Relaxed structures: amorphous SiO2/HfO2 with an oxide layer of 75% Zr and 25% Li

Each slab has the added oxide between SiO2 below and HfO2 above. Learned potentials melted, quenched and relaxed it. DFT then relaxed only its middle, for up to 12 steps.

A slab (Hf24Li2O109Si24Zr6), relaxed in r2SCAN:
165
Lattice="10.5 0 0 0 10.5 0 0 0 29" pbc="T T F"
O 3.506 0.895 5.296
O 6.03 0.002 5.423
O 0.724 1.404 5.447
O 8.492 1.073 5.524
O 3.828 8.836 5.735
Si 4.524 10.298 5.959
Si 2.151 1.126 6.179
Si 9.848 1.529 6.303
O 1.508 7.546 6.297
Si 7.138 0.727 6.369
O 4.62 3.964 6.408
O 7.426 4.479 6.352
O 1.972 4.996 6.505
O 9.909 5.659 6.587
O 9.697 3.078 6.71
Si 2.565 8.672 6.779
O 6.497 2.115 6.94
O 1.912 10.171 6.901
Si 6.124 3.7 7.011
Si 0.924 6.165 6.971
O 2.488 2.455 7.075
Si 3.104 3.962 7.076
Si 8.919 4.444 7.058
O 4.598 0.019 7.597
O 9.974 0.565 7.617
O 7.571 10.186 7.553
O 3.237 8.404 8.254
Si 8.942 10.105 8.435
O 3.309 4.565 8.541
O 0.801 6.593 8.54
O 6.092 4.233 8.555
O 8.658 4.427 8.677
O 9.435 8.549 8.669
Si 4.135 9.627 8.882
Si 0.002 7.638 9.483
Si 7.359 4.156 9.591
O 5.351 8.908 9.714
O 3.409 0.085 9.927
O 8.808 0.272 9.88
Li 5.358 6.024 10.103
O 1.068 8.652 10.143
O 2.727 2.603 10.156
Si 3.076 4.2 10.167
O 7.345 2.8 10.413
O 7.359 5.423 10.632
O 9.624 6.878 10.59
O 4.378 4.726 10.916
O 1.755 4.863 10.942
O 5.942 0.671 10.951
Si 2.833 1.207 10.959
Si 5.911 9.555 11.108
O 1.401 0.534 11.38
O 7.443 9.087 11.356
Si 8.616 10.222 11.391
Si 8.759 5.845 11.456
Si 0.963 9.478 11.542
Si 6.869 1.839 11.63
O 9.719 4.546 11.671
O 9.902 9.501 11.959
O 8.144 1.02 12.234
Si 0.77 4.626 12.213
O 3.67 1.459 12.291
O 5.033 9.008 12.329
Li 5.076 4.354 12.579
O 1.777 8.653 12.631
O 6.127 2.631 12.798
O 8.27 6.414 12.859
O 1.143 3.347 13.131
O 0.752 5.86 13.359
Zr 4.549 1.967 14.012
Si 5.133 8.92 13.964
O 10.132 0.484 14.283
O 4.287 3.949 14.276
Hf 1.764 7.67 14.307
O 6.392 7.971 14.334
O 3.657 8.405 14.444
O 10.114 8.102 14.475
Zr 0.874 1.942 14.617
O 5.125 10.455 14.569
Zr 8.232 7.209 14.655
O 2.74 1.136 14.856
O 9.849 3.458 15.106
O 2.638 5.865 15.077
Hf 0.773 5.048 15.292
O 8.508 5.482 15.803
O 1.574 9.101 15.847
Hf 10.127 9.733 15.759
O 1.868 3.509 15.957
O 5.05 2.395 16.1
Zr 3.439 10.048 16.09
Zr 3.825 4.526 16.186
O 8.374 8.667 16.195
Si 8.865 3.943 16.318
O 0.68 6.632 16.479
O 0.469 1.23 16.644
O 7.696 2.876 16.617
O 4.842 8.827 16.616
Si 6.154 2.751 17.212
O 9.969 4.086 17.57
O 5.826 4.306 17.604
O 3.801 6.139 17.598
O 3.048 0.809 17.788
Zr 1.581 2.383 17.934
O 10.133 9.309 17.905
O 3.127 3.679 18
Hf 1.033 7.68 18.136
Hf 8.196 8.163 18.145
O 2.849 8.659 18.192
O 6.614 9.389 18.221
O 6.757 6.784 18.326
Hf 4.918 7.904 18.329
O 6.024 1.746 18.464
O 9.613 6.828 18.777
O 8.497 1.199 19.416
Hf 10.092 4.997 19.446
Hf 3.203 5.139 19.415
O 1.457 6.219 19.373
O 1.206 1.111 19.52
Hf 6.314 5.109 19.478
Hf 2.813 10.205 19.486
Hf 10.016 0.023 19.588
Hf 6.74 0.282 19.552
O 1.204 3.753 19.827
O 8.205 4.336 19.898
O 4.743 6.466 19.895
O 4.709 9.442 19.907
O 1.164 9.061 20.007
O 8.377 9.151 19.998
O 4.786 3.895 20.061
O 2.996 5.099 21.623
O 6.5 5.098 21.619
O 10.011 5.099 21.623
O 3.005 10.348 21.63
O 6.508 10.349 21.632
O 10.009 10.35 21.626
O 3.007 2.572 21.823
O 6.512 2.573 21.82
O 10.01 2.572 21.825
O 3.003 7.823 21.824
O 6.505 7.823 21.815
O 10.004 7.824 21.818
Hf 1.258 3.69 22.111
Hf 4.758 3.688 22.105
Hf 8.261 3.687 22.107
Hf 1.254 8.94 22.111
Hf 4.755 8.94 22.114
Hf 8.256 8.94 22.11
Hf 3.009 1.103 23.214
Hf 6.51 1.105 23.214
Hf 10.01 1.101 23.214
Hf 3.001 6.351 23.208
Hf 6.503 6.353 23.203
Hf 10.004 6.354 23.208
O 1.26 2.252 23.641
O 4.761 2.252 23.634
O 8.259 2.253 23.641
O 1.254 5.06 23.585
O 4.751 5.059 23.573
O 8.254 5.062 23.574
O 1.25 7.503 23.638
O 4.756 7.5 23.636
O 8.251 7.502 23.635
O 1.256 10.309 23.586
O 4.758 10.31 23.587
O 8.263 10.31 23.584

A slab (Hf24Li2O109Si24Zr6), relaxed in r2SCAN:
165
Lattice="10.5 0 0 0 10.5 0 0 0 29" pbc="T T F"
O 4.682 3.587 5.387
O 3.889 1.062 5.471
O 7.399 4.626 5.499
O 5.248 6.187 5.464
O 4.439 8.883 5.561
O 2.062 2.992 5.824
O 0.279 1.008 5.903
Si 5.783 4.693 5.882
Si 3.622 2.554 6.11
O 9.86 3.636 6.075
O 9.553 6.292 6.233
O 8.658 9.953 6.16
Si 5.192 7.603 6.259
Si 4.602 10.347 6.268
O 6.201 0.14 6.436
Si 0.587 2.57 6.395
Si 8.778 4.847 6.399
O 6.732 8.081 6.536
O 0.325 8.695 6.67
Si 10.162 10.208 6.701
Si 7.301 9.563 6.938
Si 10.303 7.266 7.324
O 5.727 4.439 7.475
O 4.367 7.405 7.629
O 3.867 2.398 7.729
O 4.069 10.345 7.813
O 8.222 4.952 7.946
O 1.017 6.368 7.94
O 0.714 2.523 8.011
O 10.142 0.188 8.255
O 7.586 9.566 8.541
Si 6.739 4.906 8.632
O 9.318 7.638 8.568
Si 4.22 1.172 8.755
Si 10.347 1.604 9.022
Si 4.479 6.776 9.103
O 8.951 2.362 9.179
O 3.241 5.711 9.244
Si 1.645 5.993 9.345
O 5.948 6.153 9.267
O 5.669 1.219 9.461
Si 8.469 8.607 9.524
O 0.768 4.742 9.84
O 7.064 3.985 9.947
O 3.148 1.346 10.005
O 4.224 7.867 10.282
O 0.606 1.315 10.402
O 1.344 7.199 10.394
Si 8.265 3.026 10.479
O 7.467 7.776 10.505
O 9.431 9.354 10.6
Si 6.181 1.036 11
Si 2.01 1.733 11.104
O 7.606 1.776 11.253
O 6.375 9.97 11.346
O 9.44 3.716 11.392
Si 0.473 4.268 11.356
O 1.709 3.251 11.621
Si 6.86 8.508 11.824
Si 4.054 7.964 11.899
Si 1.284 7.012 12.002
O 5.195 1.669 12.074
Si 9.599 9.233 12.218
O 3.516 9.406 12.345
O 0.641 5.55 12.362
O 2.858 6.994 12.477
O 5.578 7.733 12.464
O 2.196 1.035 12.566
O 0.323 8.189 12.58
O 9.889 0.221 12.765
O 8.144 8.707 12.835
Si 3.048 10.465 13.471
Zr 5.696 1.968 13.989
O 7.434 3.05 14.082
O 4.599 3.485 14.207
O 4.302 0.42 14.342
Zr 0.205 0.758 14.451
O 0.111 2.926 14.545
O 1.897 10.067 14.572
O 9.805 9.511 15.128
Zr 8.713 3.324 15.458
O 5.936 5.755 15.639
O 6.355 8.659 15.69
Li 0.952 8.768 15.684
O 6.517 0.944 15.754
Zr 4.418 4.541 15.844
O 2.662 5.599 15.758
Li 4.891 9.887 15.829
O 9.284 1.315 15.889
Zr 1.163 4.202 15.863
Zr 7.971 9.815 15.862
O 2.624 2.778 16.034
O 9.72 5.054 15.96
Hf 6.219 7.146 17.029
O 8.301 8.178 17.212
O 4.889 3.063 17.3
O 4.234 8.116 17.335
O 7.978 2.881 17.431
O 0.976 7.943 17.405
O 0.595 2.894 17.47
O 0.957 0.332 17.577
O 4.377 0.4 17.564
Hf 2.644 1.563 17.654
O 1.022 5.415 17.704
O 7.948 0.186 17.788
Hf 6.19 1.505 17.828
O 4.46 5.609 17.769
O 7.81 5.77 17.79
Hf 9.682 6.612 17.789
Hf 2.72 6.738 17.916
Hf 9.666 1.492 18.028
O 6.228 8.18 18.955
Hf 4.418 9.356 19.046
O 2.729 2.939 19.068
Hf 7.851 4.209 19.141
Hf 0.976 9.306 19.078
Hf 0.904 4.046 19.207
Hf 4.582 4.149 19.169
Hf 7.968 9.165 19.18
O 9.717 8.073 19.307
O 6.258 2.852 19.365
O 2.685 8.147 19.37
O 2.674 0.166 19.521
O 6.114 0.168 19.531
O 9.617 2.889 19.475
O 9.714 5.417 19.514
O 9.752 0.12 19.575
O 2.678 5.424 19.605
O 6.176 5.335 19.704
O 0.944 9.499 21.25
O 0.934 4.249 21.253
O 4.433 4.249 21.253
O 7.928 4.251 21.256
O 4.445 9.499 21.254
O 7.939 9.501 21.25
O 0.937 1.528 21.443
O 7.937 1.531 21.447
O 0.938 6.778 21.447
O 4.44 6.778 21.449
O 7.939 6.779 21.448
O 4.438 1.527 21.45
Hf 2.687 0.414 21.733
Hf 6.188 0.414 21.736
Hf 9.687 0.416 21.729
Hf 2.688 5.665 21.734
Hf 6.187 5.664 21.737
Hf 9.687 5.665 21.736
Hf 0.934 3 22.836
Hf 4.434 3.002 22.839
Hf 7.934 3.001 22.84
Hf 0.941 8.252 22.835
Hf 4.442 8.252 22.84
Hf 7.941 8.252 22.837
O 2.683 4.299 23.211
O 6.178 4.296 23.214
O 9.68 4.296 23.21
O 6.193 9.548 23.212
O 9.69 9.548 23.202
O 2.692 9.55 23.211
O 2.682 1.857 23.259
O 6.186 1.854 23.264
O 9.687 1.853 23.26
O 2.69 7.108 23.259
O 6.192 7.104 23.265
O 9.691 7.106 23.263

A slab (Hf24Li2O109Si24Zr6), relaxed in r2SCAN:
165
Lattice="10.5 0 0 0 10.5 0 0 0 29" pbc="T T F"
O 6.337 0.711 5.424
O 6.951 3.549 5.354
O 4.456 2.57 5.725
O 8.089 6.135 5.68
O 9.718 8.455 5.737
Si 6.037 2.273 5.866
O 7.079 8.586 5.906
O 1.895 8.942 5.888
O 0.237 0.528 6.031
Si 7.242 4.876 6.327
Si 8.378 7.651 6.272
Si 0.393 9.435 6.33
Si 6.135 9.835 6.346
O 2.039 2.406 6.362
O 3.613 6.975 6.416
O 4.548 9.423 6.396
O 5.799 5.492 6.72
Si 3.227 8.515 6.744
Si 0.662 1.818 6.937
O 9.952 2.892 6.852
Si 3.451 2.865 6.981
O 3.433 4.455 7.263
Si 4.321 5.8 7.286
O 6.229 2.314 7.463
O 8.01 4.345 7.671
O 6.647 10.227 7.843
O 8.595 7.397 7.859
O 0.296 9.447 7.943
Si 8.977 3.139 8.135
O 2.76 8.645 8.318
O 3.767 2.085 8.398
Si 6.831 1.205 8.464
O 0.946 1.65 8.548
O 8.358 1.677 8.566
O 4.397 6.359 8.783
Si 1.286 8.733 9.005
O 0.512 7.299 9.182
Si 9.389 7.433 9.261
O 9.84 3.479 9.454
Si 4.374 1.457 9.799
O 6.027 1.498 9.833
Si 0.28 2.243 9.915
O 8.901 6.085 9.955
O 9.078 8.863 10.046
Si 4.825 6.372 10.342
O 4.196 10.418 10.338
O 6.265 5.627 10.378
O 1.03 9.498 10.451
O 9.934 1.038 10.59
O 4.91 7.932 10.72
Si 9.977 9.954 10.856
O 3.874 2.437 10.957
O 1.319 2.839 10.968
Si 7.731 5.848 11.027
O 3.829 5.683 11.413
Si 4.853 9.345 11.457
O 7.703 7.257 11.8
Si 2.551 2.4 11.907
O 8.124 4.582 11.924
Li 6.275 1.163 12.054
O 6.309 9.704 12.072
O 2.257 0.894 12.447
O 9.209 10.021 12.369
O 3.773 9.297 12.719
O 7.75 1.96 12.953
O 2.823 3.303 13.171
Zr 3.591 5.158 13.316
Zr 7.741 8.441 13.287
Si 3.381 0.211 13.408
Si 8.785 0.83 13.425
O 4.737 1.104 13.427
O 5.497 3.889 13.728
Zr 7.585 4.14 13.747
O 10.154 1.478 13.947
O 1.81 5.566 14.103
O 7.133 6.153 14.071
O 9.398 7.935 14.333
O 4.528 6.435 14.547
O 8.015 10.403 14.562
O 2.722 0.3 14.922
Hf 5.318 2.289 14.949
O 6.407 8.388 14.934
O 9.26 4.24 15.021
Si 5.994 6.77 15.07
Hf 0.812 1.202 15.481
O 7.13 2.909 15.532
Hf 0.576 5.053 15.511
Si 10.148 8.293 15.725
O 0.323 9.765 15.708
O 1.387 3.22 15.793
O 5.269 0.293 16.106
O 0.667 7.068 16.14
O 4.062 2.989 16.188
Hf 7.05 9.902 16.325
O 6.326 6.283 16.549
O 3.607 8.273 16.553
Zr 8.564 3.257 16.946
O 8.946 8.316 16.899
Zr 3.455 10.145 16.886
O 10.068 1.746 16.981
O 7.459 1.128 17.385
O 9.785 4.887 17.395
Hf 2.649 3.257 17.495
O 1.817 5.155 17.478
O 2.061 1.244 17.551
Hf 2.477 7.103 17.715
O 6.62 8.547 17.783
Hf 7.77 6.729 17.893
O 1.415 8.732 17.983
O 7.324 4.643 18.051
O 4.073 3.733 18.792
O 4.129 10.034 18.786
O 4.123 6.87 18.869
Hf 0.332 1.399 18.962
O 9.157 2.69 19.094
O 9.326 10.429 19.149
Hf 5.667 4.719 19.238
Hf 0.211 5.106 19.161
O 9.4 6.799 19.194
Hf 7.683 1.265 19.306
Hf 5.285 8.484 19.273
Zr 10.437 8.682 19.252
O 1.286 3.23 19.444
O 1.402 6.651 19.65
O 6.617 6.671 19.651
O 6.549 2.982 19.812
O 6.623 10.145 19.848
O 1.256 10.286 19.846
Li 4.158 1.128 19.917
O 0.106 1.412 21.371
O 5.355 1.413 21.378
O 0.106 4.913 21.372
O 5.356 4.912 21.378
O 0.107 8.412 21.373
O 5.357 8.411 21.377
O 2.634 1.407 21.573
O 7.882 1.407 21.573
O 2.634 4.908 21.571
O 7.882 4.908 21.572
O 2.635 8.408 21.569
O 7.884 8.407 21.573
Hf 1.521 3.157 21.856
Hf 6.77 3.158 21.861
Hf 1.521 6.657 21.855
Hf 6.77 6.657 21.861
Hf 1.522 10.157 21.857
Hf 6.771 10.156 21.862
Hf 4.106 1.406 22.962
Hf 9.359 1.407 22.957
Hf 4.106 4.907 22.962
Hf 9.358 4.907 22.958
Hf 4.106 8.406 22.96
Hf 9.359 8.405 22.959
O 0.153 3.159 23.328
O 5.402 3.159 23.336
O 0.154 6.66 23.33
O 5.402 6.66 23.335
O 0.153 10.161 23.329
O 5.402 10.159 23.334
O 2.961 3.158 23.384
O 8.213 3.158 23.384
O 2.961 6.657 23.383
O 8.213 6.656 23.386
O 2.962 10.157 23.384
O 8.213 10.157 23.385

A slab (Hf24Li2O109Si24Zr6), relaxed in r2SCAN:
165
Lattice="10.5 0 0 0 10.5 0 0 0 29" pbc="T T F"
O 7.549 8.555 5.308
O 10.416 8.448 5.445
O 9.002 6.321 5.489
O 5.518 10.246 5.652
O 6.22 2.295 5.84
Si 8.935 7.883 5.849
O 3.552 1.296 5.949
O 8.865 1.651 6.033
O 2.024 6.709 6.102
O 2.268 9.375 6.061
O 0.997 1.225 6.178
O 0.493 4.634 6.248
Si 5.123 1.172 6.33
O 8.237 4.099 6.299
Si 1.264 8.144 6.348
Si 6.49 9.203 6.387
Si 9.44 5.14 6.518
Si 2.34 0.419 6.584
Si 7.66 2.62 6.552
Si 10.136 1.412 7.003
Si 1.809 5.321 6.968
O 5.609 8.139 7.242
O 3.163 4.462 7.27
O 7.305 10.165 7.435
O 8.773 8.165 7.458
O 9.89 0.076 7.881
O 0.75 8.021 7.898
O 5.156 1.197 7.968
O 10.246 2.674 8.031
O 9.471 5.821 7.995
O 2.434 0.303 8.194
O 7.465 2.416 8.156
Si 8.641 9.618 8.16
O 1.423 5.681 8.521
O 5.323 3.706 8.668
Si 4.047 4.688 8.662
O 4.529 6.225 8.674
Si 0.167 6.698 8.694
Si 5.025 7.752 8.718
Si 6.013 2.256 8.865
O 3.753 8.69 9.135
Si 2.891 9.967 9.499
Si 10.345 2.703 9.657
O 8.343 9.515 9.732
O 6.25 7.86 9.783
O 3.205 4.284 9.932
O 10.326 7.209 10.185
O 1.474 9.638 10.197
O 6.108 1.727 10.334
O 10.408 1.288 10.372
Li 1.647 4.84 10.38
O 10.367 4.017 10.457
O 3.736 0.159 10.69
Si 7.253 8.738 10.684
Si 0.717 0.124 11.232
O 6.328 9.781 11.489
O 8.242 7.846 11.635
Si 9.891 7.932 11.617
Si 6.139 0.884 11.691
O 10.242 9.521 11.928
O 1.813 0.93 12.132
O 7.58 1.34 12.249
Si 3.402 0.412 12.287
Li 9.508 5.331 12.477
O 4.816 1.232 12.592
O 0.061 6.977 12.731
O 9.847 2.042 13.466
O 3.257 9.84 13.462
Si 8.243 1.732 13.634
O 7.447 3.082 14.088
O 8.643 5.557 14.156
O 1.572 3.039 14.612
O 2.647 7.465 14.555
O 8.129 0.537 14.687
O 5.891 7.025 14.691
Zr 0.654 7.124 14.793
Si 0.105 2.454 14.879
Si 8.193 4.217 14.967
O 9.296 8.107 15.068
O 4.135 4.702 15.344
O 9.528 3.499 15.525
Zr 4.168 6.668 15.545
Hf 7.646 6.948 15.497
Zr 2.938 9.717 15.483
O 3.626 1.105 15.622
Zr 3.23 3.018 15.735
O 0.207 1.196 15.924
O 0.836 5.552 15.898
O 7.186 4.897 16.036
O 1.036 8.837 15.983
Zr 9.01 9.966 16.051
O 7.265 8.841 16.293
O 4.326 8.645 16.387
O 2.255 3.218 17.488
O 7.877 0.437 17.564
O 4.913 6.534 17.646
O 7.402 6.729 17.636
O 4.935 3.191 17.724
O 2.265 6.844 17.722
O 2.296 10.262 17.69
O 10.162 6.89 17.85
Hf 5.992 8.465 17.825
O 7.497 3.215 17.903
Hf 0.903 5.137 17.922
O 10.195 10.132 17.871
Zr 0.905 1.496 18.036
O 10.34 3.309 17.98
Hf 6.343 4.916 18.043
Hf 1.047 8.506 18.141
O 5.227 10.369 18.057
Hf 6.331 1.592 18.295
O 7.62 8.663 19.237
Hf 3.577 3.28 19.293
Hf 3.576 6.729 19.307
Hf 8.778 6.874 19.312
Hf 3.615 10.294 19.317
Hf 8.88 3.331 19.372
O 2.404 4.971 19.385
Hf 8.778 10.328 19.372
O 2.421 1.554 19.455
O 7.679 5.092 19.541
O 2.453 8.552 19.6
O 10.197 1.486 19.734
O 4.957 4.991 19.733
O 10.179 5.123 19.737
O 4.936 8.39 19.684
O 7.628 1.534 19.827
O 4.916 1.615 19.835
O 10.171 8.538 19.815
O 9.037 3.295 21.442
O 9.038 6.787 21.442
O 3.79 10.289 21.45
O 9.041 10.287 21.442
O 3.785 3.292 21.452
O 3.786 6.789 21.451
O 1.065 3.283 21.644
O 6.312 3.288 21.647
O 1.065 6.783 21.646
O 6.314 6.786 21.647
O 1.067 10.284 21.641
O 6.315 10.286 21.643
Hf 5.202 1.536 21.936
Hf 10.455 1.533 21.926
Hf 5.2 5.037 21.937
Hf 10.451 5.034 21.929
Hf 5.203 8.537 21.935
Hf 10.454 8.533 21.927
Hf 2.535 3.282 23.036
Hf 7.79 3.287 23.029
Hf 2.537 6.782 23.036
Hf 7.791 6.785 23.03
Hf 2.537 10.283 23.033
Hf 7.791 10.285 23.027
O 3.833 1.536 23.407
O 9.085 1.539 23.396
O 3.83 5.037 23.41
O 9.083 5.039 23.403
O 3.833 8.535 23.407
O 9.085 8.535 23.398
O 1.39 1.531 23.457
O 6.645 1.536 23.457
O 1.389 5.031 23.459
O 6.643 5.036 23.46
O 1.39 8.535 23.457
O 6.644 8.538 23.458

A slab (Hf24Li2O109Si24Zr6), relaxed in r2SCAN:
165
Lattice="10.5 0 0 0 10.5 0 0 0 29" pbc="T T F"
O 5.884 4.93 5.381
O 6.747 2.186 5.467
O 7.482 9.965 5.533
O 4.007 6.961 5.665
O 6.456 7.503 5.679
O 4.28 2.982 5.83
O 2.395 1.121 5.949
O 2.08 8.963 5.873
Si 5.82 3.424 6.037
O 1.711 3.65 6.033
O 1.597 6.34 6.003
Si 5.43 6.338 6.108
Si 7.099 0.85 6.333
Si 7.484 8.54 6.345
Si 2.645 7.499 6.355
O 8.898 7.745 6.392
Si 2.865 2.581 6.47
O 9.919 5.189 6.452
Si 1.023 4.974 6.644
Si 1.762 10.338 6.704
O 0.201 0.15 7.033
O 5.765 0.5 7.233
Si 9.241 6.435 7.282
O 8.332 1.097 7.353
O 6.34 3.605 7.578
O 5.428 6.012 7.724
O 7.07 8.876 7.893
O 7.943 5.783 7.973
O 2.886 7.628 7.959
O 3.097 2.569 8.069
O 2.472 10.2 8.148
Si 9.657 0.679 8.164
O 1.308 4.886 8.246
Si 6.574 5.019 8.36
O 10.321 6.966 8.403
Si 6.027 9.979 8.484
Si 3.154 8.936 8.881
O 10.076 2.051 8.958
O 4.735 9.194 9.011
Si 0.441 5.738 9.308
O 9.43 10.039 9.297
O 6.584 0.405 9.647
Si 3.068 2.826 9.706
O 9.959 4.576 9.893
O 6.572 4.803 9.978
Si 10.489 3.032 10.141
O 1.575 2.973 10.238
O 3.729 4.237 10.253
O 2.437 8.755 10.28
O 1.338 6.328 10.481
O 3.732 1.62 10.591
Si 9.309 9.527 10.828
O 9.378 7.904 10.895
Si 2.233 7.452 11.176
Si 6.684 0.438 11.258
O 3.67 6.744 11.413
O 9.974 2.514 11.553
Si 3.685 5.086 11.647
Si 6.671 5.105 11.582
O 7.904 9.893 11.553
O 7.103 1.884 11.749
O 0.059 10.111 11.678
O 7.249 6.639 11.771
O 5.248 10.439 11.88
Si 3.886 0.865 12.052
Si 8.813 7.041 12.152
O 5.191 5.054 12.272
O 9.822 5.811 12.431
O 2.585 10.433 12.376
O 1.534 8.014 12.511
O 7.565 4.303 12.626
O 2.479 4.808 12.678
Si 1.216 9.646 12.701
Li 5.329 7.341 12.792
Zr 8.589 2.651 12.893
O 4.045 1.778 13.357
O 8.78 7.938 13.489
Zr 0.707 5.17 13.66
O 8.295 1.215 14.197
O 0.745 9.673 14.237
O 10.223 3.559 14.345
O 5.966 7.953 14.511
O 0.671 6.555 15.023
O 3.279 7.646 14.97
Hf 7.769 8.048 15.123
O 5.459 0.051 15.382
Zr 3.967 1.623 15.38
O 2.234 2.626 15.496
Hf 1.511 8.315 15.476
O 5.736 2.674 15.632
Zr 7.152 1.192 15.75
Li 6.236 4.517 15.808
Zr 4.606 8.76 15.885
O 2.896 10.082 15.859
O 7.721 6.334 16.054
Zr 0.408 2.699 16.197
O 7.992 9.724 16.271
O 8.659 2.496 16.629
O 0.62 4.161 17.418
O 0.992 8.664 17.442
O 0.935 1.141 17.585
O 3.983 1.164 17.558
O 6.196 8.175 17.674
O 3.674 8.483 17.703
O 6.236 4.662 17.796
O 6.824 1.152 17.989
Hf 7.45 6.397 18.045
Hf 2.596 10.23 17.962
Hf 7.745 3.171 18.294
Hf 7.68 9.699 18.319
O 8.79 7.865 18.486
O 8.75 5.008 18.629
Hf 0.104 8.325 19.232
O 9.34 10.195 19.242
Hf 5.048 1.334 19.311
Hf 0.135 4.554 19.298
Hf 0.137 1.276 19.431
O 9.286 2.728 19.421
O 4 3.03 19.423
O 3.902 6.384 19.416
Hf 4.853 8.159 19.378
Hf 4.944 4.72 19.475
O 3.926 10.1 19.583
O 0.786 6.463 19.699
O 6.434 6.51 19.833
O 1.321 9.972 19.778
O 1.255 2.957 19.912
O 6.491 2.962 19.883
O 6.434 9.801 19.855
O 0.034 1.214 21.503
O 5.286 1.212 21.505
O 0.03 4.702 21.514
O 5.281 4.701 21.507
O 0.033 8.2 21.503
O 5.284 8.202 21.501
O 2.559 1.205 21.694
O 7.809 1.208 21.702
O 2.555 4.701 21.707
O 7.806 4.705 21.71
O 2.555 8.198 21.692
O 7.806 8.206 21.698
Hf 1.439 2.952 21.993
Hf 6.691 2.956 21.995
Hf 1.438 6.449 21.992
Hf 6.691 6.454 21.99
Hf 1.443 9.952 21.98
Hf 6.693 9.956 21.989
Hf 4.025 1.201 23.085
Hf 9.278 1.206 23.088
Hf 4.026 4.699 23.09
Hf 9.275 4.704 23.097
Hf 4.024 8.199 23.08
Hf 9.275 8.205 23.085
O 0.067 9.956 23.448
O 2.875 2.947 23.519
O 0.067 2.951 23.467
O 5.315 2.953 23.465
O 8.127 2.954 23.524
O 0.065 6.456 23.464
O 2.876 6.455 23.516
O 5.314 6.453 23.457
O 8.125 6.46 23.518
O 2.876 9.949 23.506
O 5.314 9.953 23.452
O 8.128 9.955 23.517
